Relaxed surfaces of CsS18Sc12Zr8B4 (Pmm2)

Miller indices refer to the conventional cell with roughly a = 3.6 Å, b = 36.1 Å, c = 6.2 Å. A slab's termination, or an adsorbate's site, needn't be the most stable one. Unless it was free, the lattice is the bulk crystal's, which may come from another functional.

A (010) slab (8 B, 2 Cs, 36 S, 24 Sc and 16 Zr atoms), relaxed in r2SCAN+rVV10:
86
Lattice="7.1781 0 0 3.5715 6.2266 0 0 0 52.4706" pbc="T T F"
Cs 10.746 6.224 8.416
S 1.805 1.046 10.899
S 5.367 1.046 10.899
S 3.577 4.135 10.899
S 7.167 4.151 10.876
Sc 7.174 2.09 12.245
Sc 5.383 5.183 12.245
Sc 8.949 5.184 12.246
Sc 3.586 2.077 12.272
S 0.003 0.002 13.943
S 3.592 0.001 13.948
S 1.788 3.115 13.948
S 5.378 3.115 13.948
Sc 3.584 2.076 15.596
Sc 7.175 2.076 15.593
Sc 5.37 5.191 15.593
Sc 8.96 5.19 15.593
S 1.791 1.037 17.059
S 5.38 1.038 17.058
S 3.577 4.151 17.058
S 7.166 4.151 17.057
Sc 5.373 3.112 18.522
Sc 8.961 3.112 18.522
Sc 7.158 6.224 18.522
Sc 10.747 6.225 18.522
S 3.579 2.073 20.148
S 7.168 2.073 20.149
S 5.365 5.187 20.149
S 8.954 5.187 20.149
Zr 5.372 3.112 21.928
Zr 8.961 3.112 21.928
Zr 7.158 6.225 21.928
Zr 10.747 6.225 21.928
B 1.79 1.037 23.198
B 5.379 1.037 23.198
B 3.575 4.15 23.198
B 7.164 4.15 23.198
Zr 3.582 2.075 24.476
Zr 7.171 2.075 24.476
Zr 5.368 5.188 24.476
Zr 8.957 5.188 24.476
S 0 0 26.235
S 3.589 0 26.235
S 1.786 3.113 26.235
S 5.375 3.113 26.235
Zr 3.582 2.075 27.995
Zr 7.171 2.075 27.995
Zr 5.368 5.188 27.995
Zr 8.957 5.188 27.995
B 1.79 1.037 29.273
B 5.379 1.037 29.273
B 3.575 4.15 29.273
B 7.165 4.15 29.273
Zr 5.372 3.112 30.542
Zr 8.961 3.112 30.542
Zr 7.158 6.225 30.542
Zr 10.747 6.225 30.542
S 3.579 2.073 32.322
S 7.168 2.073 32.321
S 5.365 5.186 32.321
S 8.954 5.187 32.322
Sc 5.372 3.112 33.949
Sc 8.961 3.111 33.949
Sc 7.157 6.226 33.949
Sc 10.748 6.226 33.948
S 1.791 1.037 35.413
S 5.38 1.038 35.412
S 3.577 4.151 35.412
S 7.166 4.151 35.412
Sc 3.585 2.077 36.877
Sc 7.173 2.077 36.878
Sc 5.371 5.189 36.878
Sc 8.959 5.189 36.875
S 0.003 0.002 38.523
S 3.591 0.002 38.523
S 1.789 3.114 38.523
S 5.378 3.115 38.528
Sc 3.574 2.07 40.225
Sc 7.186 2.07 40.225
Sc 5.371 5.203 40.225
Sc 8.96 5.19 40.199
S 1.792 1.038 41.595
S 5.38 1.022 41.572
S 3.563 4.159 41.572
S 7.18 4.159 41.572
Cs 5.371 3.111 44.054

A (101) slab (16 B, 4 Cs, 72 S, 48 Sc and 32 Zr atoms), relaxed in r2SCAN+rVV10 with the first 86 atoms held:
172
Lattice="7.1781 0 0 0 36.0906 0 0 0 29.8746" pbc="T T F"
Cs 5.341 0 12.323
S 1.789 5.766 12.345
S 5.378 5.762 12.345
Sc 1.784 10.339 12.342
Sc 5.373 10.339 12.342
Zr 1.784 13.741 12.342
Zr 5.373 13.741 12.342
S 1.787 18.045 12.344
S 5.376 18.045 12.344
Zr 1.784 22.35 12.342
Zr 5.373 22.35 12.342
Sc 1.784 25.752 12.342
Sc 5.373 25.752 12.342
S 1.789 30.324 12.345
S 5.378 30.328 12.345
S 3.569 2.723 13.376
S 7.175 2.712 13.385
S 3.578 8.878 13.381
S 7.166 8.878 13.381
B 3.577 15.012 13.38
B 7.166 15.012 13.38
B 3.577 21.079 13.38
B 7.166 21.079 13.38
S 3.578 27.212 13.381
S 7.166 27.213 13.381
S 3.569 33.368 13.376
S 7.175 33.379 13.385
Sc 1.776 4.086 14.416
Sc 5.378 4.07 14.424
Sc 1.782 7.417 14.42
Sc 5.371 7.415 14.419
S 1.777 11.968 14.417
S 5.366 11.968 14.417
Zr 1.78 16.29 14.418
Zr 5.369 16.29 14.418
Zr 1.78 19.8 14.418
Zr 5.369 19.8 14.418
S 1.777 24.123 14.417
S 5.366 24.123 14.417
Sc 1.782 28.673 14.42
Sc 5.371 28.676 14.419
Sc 1.776 32.005 14.416
Sc 5.378 32.021 14.424
Cs 3.538 0 15.437
S 3.575 5.762 15.458
S 7.164 5.766 15.458
Sc 3.57 10.339 15.455
Sc 7.159 10.339 15.455
Zr 3.57 13.741 15.455
Zr 7.159 13.741 15.455
S 3.573 18.045 15.457
S 7.162 18.045 15.457
Zr 3.57 22.35 15.455
Zr 7.159 22.35 15.455
Sc 3.57 25.752 15.455
Sc 7.159 25.752 15.455
S 3.575 30.328 15.458
S 7.164 30.324 15.458
S 1.766 2.723 16.489
S 5.371 2.712 16.499
S 1.774 8.878 16.494
S 5.363 8.878 16.494
B 1.773 15.012 16.493
B 5.362 15.012 16.493
B 1.773 21.079 16.493
B 5.362 21.079 16.493
S 1.774 27.212 16.494
S 5.363 27.213 16.494
S 1.766 33.368 16.489
S 5.371 33.379 16.499
Sc 3.575 4.07 17.537
Sc 7.151 4.086 17.529
Sc 3.568 7.415 17.533
Sc 7.157 7.417 17.533
S 3.563 11.968 17.53
S 7.152 11.968 17.53
Zr 3.566 16.29 17.532
Zr 7.155 16.29 17.532
Zr 3.566 19.8 17.532
Zr 7.155 19.8 17.532
S 3.563 24.123 17.53
S 7.152 24.123 17.53
Sc 3.568 28.676 17.533
Sc 7.157 28.673 17.533
Sc 3.575 32.021 17.537
Sc 7.151 32.005 17.529
S 1.784 12.016 8.296
S 5.373 12.016 8.296
S 1.784 24.075 8.296
S 5.373 24.075 8.296
Cs 0.593 0 9.011
Sc 3.58 10.489 9.325
Sc 7.167 10.489 9.325
Sc 3.58 25.601 9.325
Sc 7.167 25.602 9.325
Zr 3.579 13.701 9.449
Zr 7.168 13.701 9.449
Zr 3.579 22.389 9.449
Zr 7.168 22.389 9.449
S 1.796 3.23 9.834
S 1.796 32.861 9.834
S 5.408 2.826 10.073
S 1.785 8.814 10.096
S 5.374 8.811 10.098
S 1.785 27.276 10.096
S 5.374 27.279 10.098
S 5.408 33.265 10.073
B 1.784 14.971 10.324
B 5.374 14.971 10.324
B 1.784 21.12 10.324
B 5.374 21.12 10.324
Sc 3.612 3.948 11.227
Sc 3.612 32.143 11.227
Sc 7.175 3.961 11.255
Sc 7.175 32.13 11.255
Sc 3.576 7.511 11.358
Sc 7.174 7.512 11.359
S 3.578 11.972 11.362
S 7.167 11.972 11.362
Zr 3.579 16.243 11.443
Zr 7.168 16.243 11.443
Zr 3.579 19.848 11.443
Zr 7.168 19.848 11.443
S 3.578 24.119 11.362
S 7.167 24.119 11.362
Sc 3.576 28.58 11.358
Sc 7.174 28.579 11.359
Zr 1.771 13.794 18.446
Zr 5.36 13.793 18.446
Zr 1.771 22.297 18.446
Zr 5.36 22.297 18.446
S 1.773 5.804 18.535
S 5.359 5.805 18.538
Sc 1.769 10.282 18.502
Sc 5.358 10.282 18.503
S 1.771 18.045 18.509
S 5.361 18.045 18.509
Sc 1.769 25.809 18.502
Sc 5.358 25.808 18.503
S 1.773 30.287 18.535
S 5.359 30.286 18.538
Cs 1.571 0 18.965
B 3.566 15.077 19.558
B 7.155 15.077 19.558
B 3.566 21.014 19.558
B 7.155 21.014 19.558
S 3.555 2.857 19.817
S 7.139 2.879 19.82
S 3.563 9.028 19.759
S 7.152 9.029 19.76
S 3.563 27.063 19.759
S 7.152 27.062 19.76
S 3.555 33.234 19.817
S 7.139 33.211 19.82
Zr 1.771 16.367 20.448
Zr 5.36 16.367 20.447
Zr 1.771 19.724 20.448
Zr 5.36 19.723 20.447
Sc 1.767 7.395 20.515
Sc 5.358 7.394 20.515
Sc 1.767 28.695 20.515
Sc 5.358 28.696 20.515
Sc 1.765 4.371 20.634
Sc 5.345 4.368 20.638
Sc 1.765 31.72 20.634
Sc 5.345 31.722 20.638
S 3.566 18.045 21.55
S 7.155 18.045 21.55
S 3.559 5.941 21.689
S 7.149 5.942 21.687
S 3.559 30.149 21.689
S 7.149 30.149 21.687

A (001) slab (8 B, 2 Cs, 36 S, 24 Sc and 16 Zr atoms), relaxed in r2SCAN+rVV10 with the first 43 atoms held:
86
Lattice="3.5978 0 0 0 36.0906 0 0 0 29.8328" pbc="T T F"
Sc 0 4.086 12.325
Sc 0 7.417 12.332
S 0 11.968 12.326
Zr 0 16.29 12.329
Zr 0 19.8 12.329
S 0 24.123 12.326
Sc 0 28.673 12.332
Sc 0 32.005 12.325
S 1.799 2.723 13.355
S 1.799 8.878 13.365
B 1.799 15.012 13.364
B 1.799 21.079 13.364
S 1.799 27.212 13.365
S 1.799 33.368 13.355
Cs 0 0 14.361
S 0 5.762 14.403
Sc 0 10.339 14.398
Zr 0 13.741 14.398
S 0 18.045 14.401
Zr 0 22.35 14.398
Sc 0 25.752 14.398
S 0 30.328 14.403
Sc 1.799 4.07 15.446
Sc 1.799 7.415 15.437
S 1.799 11.968 15.431
Zr 1.799 16.29 15.435
Zr 1.799 19.8 15.435
S 1.799 24.123 15.431
Sc 1.799 28.676 15.437
Sc 1.799 32.021 15.446
S 0 2.712 16.48
S 0 8.878 16.47
B 0 15.012 16.469
B 0 21.079 16.469
S 0 27.213 16.47
S 0 33.379 16.48
S 1.799 5.766 17.509
Sc 1.799 10.339 17.503
Zr 1.799 13.741 17.504
S 1.799 18.045 17.507
Zr 1.799 22.35 17.504
Sc 1.799 25.752 17.503
S 1.799 30.324 17.509
S 0 5.937 8.183
S 0 30.154 8.183
S 0 18.045 8.315
Sc 1.799 4.341 9.236
Sc 1.799 31.75 9.236
Sc 1.799 7.393 9.344
Sc 1.799 28.697 9.344
Zr 1.799 16.368 9.415
Zr 1.799 19.722 9.415
S 0 2.888 10.079
S 0 9.02 10.104
S 0 27.071 10.104
S 0 33.202 10.079
B 0 15.078 10.302
B 0 21.013 10.302
S 1.799 5.811 11.329
S 1.799 30.279 11.329
Sc 1.799 10.278 11.353
Zr 1.799 13.794 11.412
S 1.799 18.045 11.355
Zr 1.799 22.297 11.412
Sc 1.799 25.813 11.353
Zr 0 16.242 18.407
Zr 0 19.848 18.407
Sc 0 7.515 18.499
S 0 11.972 18.482
S 0 24.118 18.482
Sc 0 28.575 18.499
Sc 0 4.003 18.597
Sc 0 32.087 18.597
Cs 0 0 19.315
B 1.799 14.97 19.521
B 1.799 21.121 19.521
S 1.799 8.82 19.752
S 1.799 27.271 19.752
S 1.799 2.992 19.854
S 1.799 33.098 19.854
Zr 0 13.701 20.396
Zr 0 22.39 20.396
Sc 0 10.494 20.523
Sc 0 25.596 20.523
S 1.799 12.021 21.549
S 1.799 24.07 21.549

A (111) slab (16 B, 4 Cs, 72 S, 48 Sc and 32 Zr atoms), relaxed in r2SCAN+rVV10 with the first 92 atoms held:
172
Lattice="7.1781 0 0 1.8033 36.2247 0 0 0 31.4025" pbc="T T F"
Zr 3.587 13.69 12.479
Zr 7.177 13.69 12.479
S 1.8 2.612 12.571
S 5.373 2.624 12.562
Sc 1.799 28.659 12.731
Sc 5.389 28.656 12.73
S 3.591 17.978 12.851
S 7.18 17.978 12.851
Sc 1.807 31.991 13.022
Sc 5.383 31.975 13.013
S 1.792 8.756 13.096
S 5.381 8.756 13.096
Zr 3.587 22.267 13.219
Zr 7.177 22.267 13.219
Sc 3.587 25.657 13.511
Sc 7.177 25.656 13.511
B 1.791 14.867 13.623
B 5.38 14.867 13.623
Sc 3.579 3.893 13.716
Sc 7.182 3.876 13.722
S 3.592 30.212 13.907
S 7.181 30.216 13.907
Sc 3.585 7.211 14.005
Sc 7.174 7.209 14.005
B 1.791 20.912 14.144
B 5.38 20.912 14.144
S 3.58 11.745 14.394
S 7.169 11.746 14.394
Cs 7.144 35.959 14.381
S 1.792 27.023 14.672
S 5.381 27.022 14.672
Zr 3.583 16.052 14.767
Zr 7.172 16.052 14.767
S 1.789 5.477 14.898
S 5.378 5.473 14.898
Zr 3.583 19.549 15.068
Zr 7.172 19.549 15.068
S 1.8 33.166 15.206
S 5.373 33.156 15.196
Sc 1.784 10.033 15.288
Sc 5.373 10.033 15.288
S 3.58 23.856 15.438
S 7.169 23.855 15.438
Zr 1.784 13.423 15.581
Zr 5.373 13.422 15.581
S 7.175 2.345 15.672
S 3.569 2.356 15.664
Sc 3.585 28.389 15.832
Sc 7.174 28.391 15.832
S 1.787 17.711 15.952
S 5.376 17.711 15.952
Sc 3.579 31.708 16.115
Sc 7.182 31.723 16.124
S 3.578 8.489 16.198
S 7.166 8.488 16.198
Zr 1.784 22 16.321
Zr 5.373 22 16.321
Sc 1.784 25.389 16.613
Sc 5.373 25.389 16.613
B 3.577 14.599 16.724
B 7.166 14.599 16.724
Sc 1.776 3.625 16.817
Sc 5.378 3.609 16.824
S 1.789 29.945 17.009
S 5.378 29.948 17.009
Sc 1.782 6.944 17.107
Sc 5.371 6.942 17.107
B 3.577 20.644 17.246
B 7.166 20.644 17.246
S 1.777 11.477 17.495
S 5.366 11.478 17.495
Cs 5.341 35.691 17.483
S 3.578 26.755 17.774
S 7.166 26.755 17.773
Zr 1.78 15.784 17.869
Zr 5.369 15.784 17.868
S 3.575 5.206 17.999
S 7.164 5.21 18
Zr 1.78 19.281 18.17
Zr 5.369 19.281 18.17
S 3.569 32.888 18.298
S 7.175 32.898 18.308
Sc 3.57 9.766 18.39
Sc 7.159 9.766 18.39
S 1.777 23.588 18.54
S 5.366 23.588 18.54
Zr 3.57 13.155 18.683
Zr 7.159 13.155 18.682
S 1.766 2.089 18.766
S 5.371 2.077 18.774
Sc 1.782 28.121 18.934
Sc 5.371 28.123 18.934
S 3.587 12.35 8.286
S 7.176 12.35 8.286
S 3.588 3.804 8.974
Sc 1.791 10.73 9.168
Sc 5.382 10.73 9.168
S 7.188 3.026 9.259
S 7.178 24.35 9.344
S 3.589 24.35 9.344
Zr 1.793 13.911 9.593
Zr 5.382 13.911 9.593
S 3.586 9.001 9.769
S 7.175 8.992 9.772
Zr 1.794 22.566 10.341
Zr 5.383 22.566 10.341
Sc 1.779 4.024 10.51
Sc 5.407 4.016 10.493
Sc 1.795 25.786 10.497
Sc 5.385 25.787 10.497
B 3.587 15.094 10.579
B 7.177 15.094 10.58
Cs 2.208 35.904 10.595
Sc 1.809 7.61 10.926
Sc 5.364 7.61 10.926
B 3.588 21.222 11.101
B 7.177 21.222 11.101
S 1.791 12.009 11.342
S 5.381 12.009 11.342
S 3.591 27.397 11.407
S 7.181 27.4 11.404
S 7.175 5.782 11.616
S 3.591 32.713 11.574
S 3.587 5.823 11.74
Zr 1.793 16.263 11.799
Zr 5.383 16.262 11.799
S 7.19 33.189 11.93
Sc 3.586 10.262 12.136
Sc 7.175 10.261 12.136
Zr 1.794 19.856 12.105
Zr 5.383 19.857 12.105
S 1.793 24.122 12.395
S 5.382 24.123 12.394
S 3.575 17.446 18.995
S 7.164 17.446 18.994
Zr 3.574 21.691 19.296
Zr 7.163 21.692 19.296
Sc 1.784 31.422 19.278
Sc 5.371 31.479 19.3
S 1.778 8.317 19.493
S 5.365 8.317 19.493
Sc 3.576 25.182 19.654
Sc 7.161 25.181 19.655
Sc 3.569 3.523 19.844
Sc 7.161 3.55 19.844
B 1.778 14.39 19.815
B 5.367 14.39 19.815
Cs 1.787 35.426 19.992
Sc 3.573 6.573 20.094
Sc 7.161 6.577 20.096
S 3.581 29.645 20.086
S 7.163 29.646 20.085
B 1.779 20.318 20.293
B 5.368 20.318 20.293
Zr 3.573 15.621 20.797
Zr 7.162 15.621 20.797
S 1.78 26.325 21.013
S 5.369 26.327 21.014
S 1.78 4.959 21.072
S 5.363 4.958 21.07
Zr 3.574 18.958 21.068
Zr 7.163 18.957 21.068
S 1.782 32.459 21.641
S 5.371 32.481 21.637
Sc 3.576 27.887 21.914
Sc 7.164 27.888 21.913
S 1.779 17.196 22.032
S 5.368 17.196 22.032
Sc 3.585 30.89 22.311
Sc 7.157 30.891 22.311
S 1.781 29.231 23.209
S 5.371 29.227 23.216

A (121) slab (16 B, 4 Cs, 72 S, 48 Sc and 32 Zr atoms), relaxed in r2SCAN+rVV10 with the first 111 atoms held:
172
Lattice="7.1781 0 0 -3.5715 36.6238 0 0 0 32.7995" pbc="T T F"
Zr 1.802 14.07 12.583
Zr 5.391 14.07 12.583
Zr 0.012 20.218 12.591
Zr 3.601 20.218 12.591
S 0.006 9.102 12.78
S 3.595 9.102 12.78
S -1.78 27.699 12.829
S 1.81 27.698 12.829
Sc 1.807 4.186 12.99
Sc 5.383 4.203 12.985
Cs 7.144 0.003 13.296
S -1.784 18.312 13.316
S 1.805 18.312 13.316
S 0.009 24.478 13.325
S 3.598 24.477 13.324
Sc 1.799 7.483 13.555
Sc 5.389 7.486 13.555
B 0.005 15.146 13.822
B 3.594 15.146 13.822
S -1.772 33.774 13.882
S 1.801 33.765 13.871
Zr -1.787 22.554 14.046
Zr 1.802 22.554 14.047
Sc 0.014 28.961 14.101
Sc 3.603 28.964 14.101
S 0.003 5.678 14.297
S 3.592 5.682 14.298
S 1.794 11.971 14.326
S 5.384 11.97 14.326
Sc -1.788 25.906 14.625
Sc 1.802 25.906 14.625
Sc 0.008 32.245 14.664
Sc 3.61 32.259 14.674
S 1.8 2.495 14.804
S 5.373 2.508 14.797
B 0.005 21.125 14.854
B 3.594 21.125 14.854
Sc -0.001 10.189 15.073
Sc 3.587 10.189 15.072
Zr 1.797 16.23 15.062
Zr 5.387 16.229 15.063
S -1.782 30.412 15.405
S 1.806 30.416 15.406
Zr -0.001 13.541 15.651
Zr 3.587 13.541 15.651
Zr -1.792 19.689 15.659
Zr 1.797 19.688 15.659
S 1.792 8.572 15.848
S 5.381 8.573 15.848
S 0.006 27.169 15.897
S 3.595 27.169 15.897
Sc 0.004 3.657 16.058
Sc 3.579 3.674 16.053
S 0.001 17.782 16.384
S 3.591 17.782 16.384
S -1.795 23.949 16.393
S 1.794 23.948 16.392
Cs 1.77 36.098 16.364
Sc -0.004 6.954 16.623
Sc 3.585 6.956 16.623
B 1.791 14.617 16.89
B 5.38 14.617 16.89
S -0.002 33.236 16.939
S 3.603 33.245 16.95
Zr -0.001 22.025 17.115
Zr 3.587 22.025 17.114
Sc -1.79 28.432 17.169
Sc 1.799 28.434 17.169
S 5.378 5.149 17.365
S 1.789 5.153 17.366
S -0.009 11.441 17.394
S 3.58 11.441 17.394
Sc -0.001 25.377 17.693
Sc 3.587 25.377 17.693
Sc -1.796 31.715 17.732
Sc 1.807 31.73 17.742
S -0.003 1.966 17.872
S 3.569 1.978 17.865
B -1.798 20.596 17.922
B 1.791 20.596 17.922
Sc 1.784 9.659 18.14
Sc 5.373 9.659 18.141
Zr -0.006 15.7 18.13
Zr 3.583 15.7 18.131
S 0.003 29.886 18.474
S 3.592 29.883 18.473
Zr 1.784 13.012 18.719
Zr 5.373 13.012 18.719
Zr -0.006 19.159 18.727
Zr 3.583 19.159 18.727
S -0.012 8.043 18.916
S 3.578 8.043 18.916
S -1.797 26.64 18.965
S 1.792 26.64 18.965
Sc 1.776 3.145 19.121
Sc 5.378 3.128 19.126
Cs -0.034 35.569 19.432
S 1.787 17.253 19.452
S 5.376 17.253 19.452
S -0.009 23.419 19.46
S 3.58 23.419 19.46
Sc 1.782 6.427 19.691
Sc 5.371 6.425 19.691
B -0.012 14.087 19.958
B 3.577 14.087 19.958
S -1.805 32.706 20.007
S 1.8 32.715 20.018
Zr -1.805 21.495 20.183
Zr 1.784 21.495 20.182
Sc -0.004 27.905 20.237
Sc 3.585 27.903 20.237
S 1.82 4.175 8.31
S 5.369 4.176 8.31
S 1.801 13.109 8.281
S 5.39 13.109 8.281
Cs 3.594 1.321 8.549
Sc 0.006 11.422 9.025
Sc 3.595 11.423 9.023
S 1.801 9.647 9.473
S 5.389 9.647 9.473
Zr 0.007 14.542 9.726
Zr 3.596 14.542 9.726
Sc 0.006 4.686 9.785
Sc 3.595 4.821 9.811
S -1.783 24.979 10.323
S 1.806 24.979 10.323
Sc 0.006 8.18 10.514
Sc 3.595 8.182 10.514
B 1.802 15.631 10.812
B 5.391 15.631 10.812
S 1.788 6.322 11.127
S 5.401 6.323 11.127
Zr 0.01 23.106 11.169
Zr 3.6 23.106 11.169
S 0.006 12.498 11.305
S 3.595 12.497 11.305
S 0.003 3.07 11.646
S 3.596 3.106 11.61
Sc 0.013 26.284 11.623
Sc 3.602 26.284 11.623
B -1.784 21.686 11.807
B 1.805 21.686 11.807
Sc 1.799 10.689 11.951
Sc 5.391 10.689 11.951
Zr 0.007 16.693 12.126
Zr 3.597 16.692 12.126
S -0.013 4.608 20.411
S 3.579 4.607 20.408
Sc -1.801 24.912 20.714
Sc 1.788 24.912 20.714
Sc -0.003 31.243 20.888
Sc 3.588 31.246 20.897
Zr 1.784 15.258 21.047
Zr 5.373 15.258 21.047
B -0.009 20.017 20.971
B 3.58 20.017 20.971
S -1.798 29.33 21.519
S 1.792 29.331 21.519
Zr -1.803 18.578 21.624
Zr 1.786 18.578 21.624
S -0.005 25.946 22.158
S 3.584 25.946 22.158
S -0.01 16.727 22.417
S 3.579 16.727 22.417
Sc -1.799 27.417 23.191
Sc 1.79 27.417 23.19
S -0.004 31.993 23.298
S 3.586 31.992 23.306
Sc -1.798 30.386 23.851
Sc 1.791 30.387 23.852
S -0.004 28.639 24.598
S 3.585 28.638 24.598

A (001) slab (8 B, 2 Cs, 36 S, 24 Sc and 16 Zr atoms), relaxed in r2SCAN+rVV10 with the first 43 atoms held:
86
Lattice="3.5978 0 0 0 36.0906 0 0 0 29.8328" pbc="T T F"
Sc 1.799 4.07 12.34
Sc 1.799 7.415 12.331
S 1.799 11.968 12.326
Zr 1.799 16.29 12.329
Zr 1.799 19.8 12.329
S 1.799 24.123 12.326
Sc 1.799 28.676 12.331
Sc 1.799 32.021 12.34
S 0 2.712 13.374
S 0 8.878 13.364
B 0 15.012 13.364
B 0 21.079 13.364
S 0 27.213 13.364
S 0 33.379 13.374
S 1.799 5.766 14.404
Sc 1.799 10.339 14.397
Zr 1.799 13.741 14.398
S 1.799 18.045 14.401
Zr 1.799 22.35 14.398
Sc 1.799 25.752 14.397
S 1.799 30.324 14.404
Sc 0 4.086 15.43
Sc 0 7.417 15.437
S 0 11.968 15.431
Zr 0 16.29 15.435
Zr 0 19.8 15.435
S 0 24.123 15.431
Sc 0 28.673 15.437
Sc 0 32.005 15.43
S 1.799 2.723 16.461
S 1.799 8.878 16.471
B 1.799 15.012 16.469
B 1.799 21.079 16.469
S 1.799 27.212 16.471
S 1.799 33.368 16.461
Cs 0 0 17.466
S 0 5.762 17.509
Sc 0 10.339 17.504
Zr 0 13.741 17.504
S 0 18.045 17.507
Zr 0 22.35 17.504
Sc 0 25.752 17.504
S 0 30.328 17.509
S 1.799 5.892 8.197
S 1.799 30.199 8.197
S 1.799 18.045 8.314
Sc 0 4.34 9.251
Sc 0 31.751 9.251
Sc 0 7.361 9.355
Zr 0 16.368 9.415
Zr 0 19.722 9.415
Sc 0 28.729 9.355
S 1.799 2.795 10.055
S 1.799 9.01 10.097
S 1.799 27.081 10.097
S 1.799 33.295 10.055
B 1.799 15.078 10.301
B 1.799 21.013 10.301
Cs 0 0 11.215
S 0 5.785 11.335
S 0 30.306 11.335
Sc 0 10.273 11.352
Zr 0 13.793 11.411
S 0 18.045 11.355
Zr 0 22.297 11.411
Sc 0 25.817 11.352
Zr 1.799 16.242 18.406
Zr 1.799 19.848 18.406
Sc 1.799 7.517 18.489
S 1.799 11.972 18.481
S 1.799 24.118 18.481
Sc 1.799 28.574 18.489
Sc 1.799 3.943 18.614
Sc 1.799 32.148 18.614
B 0 14.97 19.522
B 0 21.121 19.522
S 0 8.818 19.746
S 0 27.273 19.746
S 0 2.966 19.818
S 0 33.125 19.818
Zr 1.799 13.702 20.397
Zr 1.799 22.388 20.397
Sc 1.799 10.489 20.521
Sc 1.799 25.601 20.521
S 0 12.021 21.543
S 0 24.07 21.543

A (012) slab (16 B, 4 Cs, 72 S, 48 Sc and 32 Zr atoms), relaxed in r2SCAN+rVV10 with the first 92 atoms held:
172
Lattice="3.5978 0 0 0 72.448 0 0 0 31.3556" pbc="T T F"
Sc 0 28.923 12.456
Sc 1.799 65.149 12.456
S 0 2.88 12.627
S 1.799 39.114 12.607
Zr 1.799 13.956 12.701
Zr 0 50.18 12.701
S 0 24.389 12.841
S 1.799 60.613 12.841
Sc 1.799 10.567 12.992
Sc 0 46.791 12.993
S 1.799 33.688 13.074
S 0 69.924 13.092
Zr 0 20.083 13.215
Zr 1.799 56.306 13.215
S 1.799 6.012 13.39
S 0 42.232 13.39
Zr 0 16.585 13.516
Zr 1.799 52.809 13.515
S 1.799 27.556 13.611
S 0 63.78 13.611
Cs 0 36.487 13.842
S 0 12.278 13.883
S 1.799 48.503 13.883
B 1.799 21.445 14.136
B 0 57.669 14.136
Sc 0 7.745 14.279
Sc 1.799 43.967 14.279
S 0 30.749 14.379
S 1.799 66.97 14.379
Sc 0 4.426 14.557
Sc 1.799 40.635 14.574
B 1.799 15.4 14.656
B 0 51.624 14.656
Sc 0 26.189 14.766
Sc 1.799 62.413 14.765
Zr 0 22.8 15.057
Zr 1.799 59.024 15.057
S 1.799 9.289 15.183
S 0 45.513 15.182
Sc 1.799 32.525 15.272
Sc 0 68.732 15.258
S 0 18.512 15.43
S 1.799 54.736 15.43
Sc 1.799 29.191 15.55
Sc 0 65.413 15.551
S 1.799 3.156 15.701
S 0 39.371 15.721
Zr 0 14.223 15.795
Zr 1.799 50.447 15.795
S 1.799 24.655 15.935
S 0 60.879 15.935
Sc 0 10.833 16.087
Sc 1.799 47.057 16.086
S 0 33.967 16.186
S 1.799 70.178 16.168
Zr 1.799 20.349 16.309
Zr 0 56.573 16.309
S 0 6.274 16.485
S 1.799 42.502 16.485
Zr 1.799 16.852 16.61
Zr 0 53.076 16.61
S 0 27.823 16.705
S 1.799 64.046 16.705
Cs 0 0.529 16.936
S 1.799 12.545 16.977
S 0 48.769 16.977
B 0 21.711 17.23
B 1.799 57.935 17.23
Sc 1.799 8.009 17.373
Sc 0 44.236 17.373
S 1.799 31.012 17.473
S 0 67.24 17.473
Sc 1.799 4.677 17.668
Sc 0 40.916 17.652
B 1.799 51.89 17.75
B 0 15.666 17.75
Sc 1.799 26.455 17.859
Sc 0 62.679 17.86
Zr 1.799 23.066 18.151
Zr 0 59.29 18.152
S 0 9.555 18.277
S 1.799 45.78 18.277
Sc 0 32.774 18.352
Sc 1.799 69.015 18.366
S 1.799 18.778 18.524
S 0 55.002 18.524
Sc 0 29.455 18.645
Sc 1.799 65.682 18.644
S 0 3.413 18.815
S 1.799 39.646 18.795
Zr 1.799 14.489 18.889
Zr 0 50.713 18.89
S 0 30.019 8.175
S 1.799 66.331 8.203
Sc 1.799 31.698 9.067
Sc 0 67.96 9.118
S 0 17.997 9.357
S 1.799 54.221 9.357
Sc 1.799 28.681 9.474
Sc 0 64.962 9.48
S 0 33.249 9.752
S 1.799 69.611 9.759
S 0 5.751 10.317
Zr 1.799 19.758 10.318
S 1.799 41.986 10.325
Zr 0 55.982 10.318
S 0 27.131 10.377
S 1.799 63.375 10.363
Zr 1.799 16.423 10.59
Zr 0 52.646 10.59
Cs 0 72.286 10.915
B 0 21.119 11.091
B 1.799 57.342 11.091
Sc 1.799 7.373 11.292
S 1.799 30.445 11.301
Sc 0 43.6 11.294
S 0 66.699 11.315
Sc 0 40.549 11.533
Sc 1.799 4.329 11.561
B 0 15.192 11.569
B 1.799 51.416 11.569
Sc 1.799 25.985 11.728
Sc 0 62.216 11.725
S 0 9.115 11.892
S 1.799 45.339 11.894
Zr 1.799 22.492 12.087
Sc 0 32.273 12.081
Zr 0 58.717 12.085
Sc 1.799 68.483 12.127
S 1.799 18.247 12.393
S 0 54.471 12.393
S 0 24.921 18.974
S 1.799 61.145 18.974
Sc 1.799 11.062 19.229
Sc 0 47.283 19.236
Zr 0 20.656 19.269
Zr 1.799 56.88 19.269
S 0 70.056 19.532
Zr 0 17.061 19.574
S 1.799 33.836 19.604
Zr 1.799 53.285 19.574
S 1.799 6.622 19.659
S 0 42.804 19.739
S 0 12.807 20.023
S 1.799 28.195 19.969
Cs 0 36.859 20.049
S 1.799 49.033 20.023
S 0 64.42 19.963
B 1.799 22.022 20.27
B 0 58.246 20.271
Sc 0 8.402 20.444
Sc 1.799 44.637 20.446
B 1.799 15.891 20.791
B 0 52.116 20.79
Sc 0 4.838 20.902
Sc 0 26.58 20.874
Sc 1.799 40.995 20.864
Sc 1.799 62.811 20.873
Zr 0 23.365 21.029
Zr 1.799 59.589 21.03
S 1.799 9.799 21.591
S 0 46.019 21.604
Zr 0 14.707 21.777
Zr 1.799 50.933 21.776
S 1.799 25.145 22.024
S 0 61.369 22.02
S 0 40.034 22.102
Sc 0 11.528 22.2
Sc 1.799 47.755 22.198
S 1.799 4.53 22.398
S 1.799 13.149 23.077
S 0 49.375 23.079
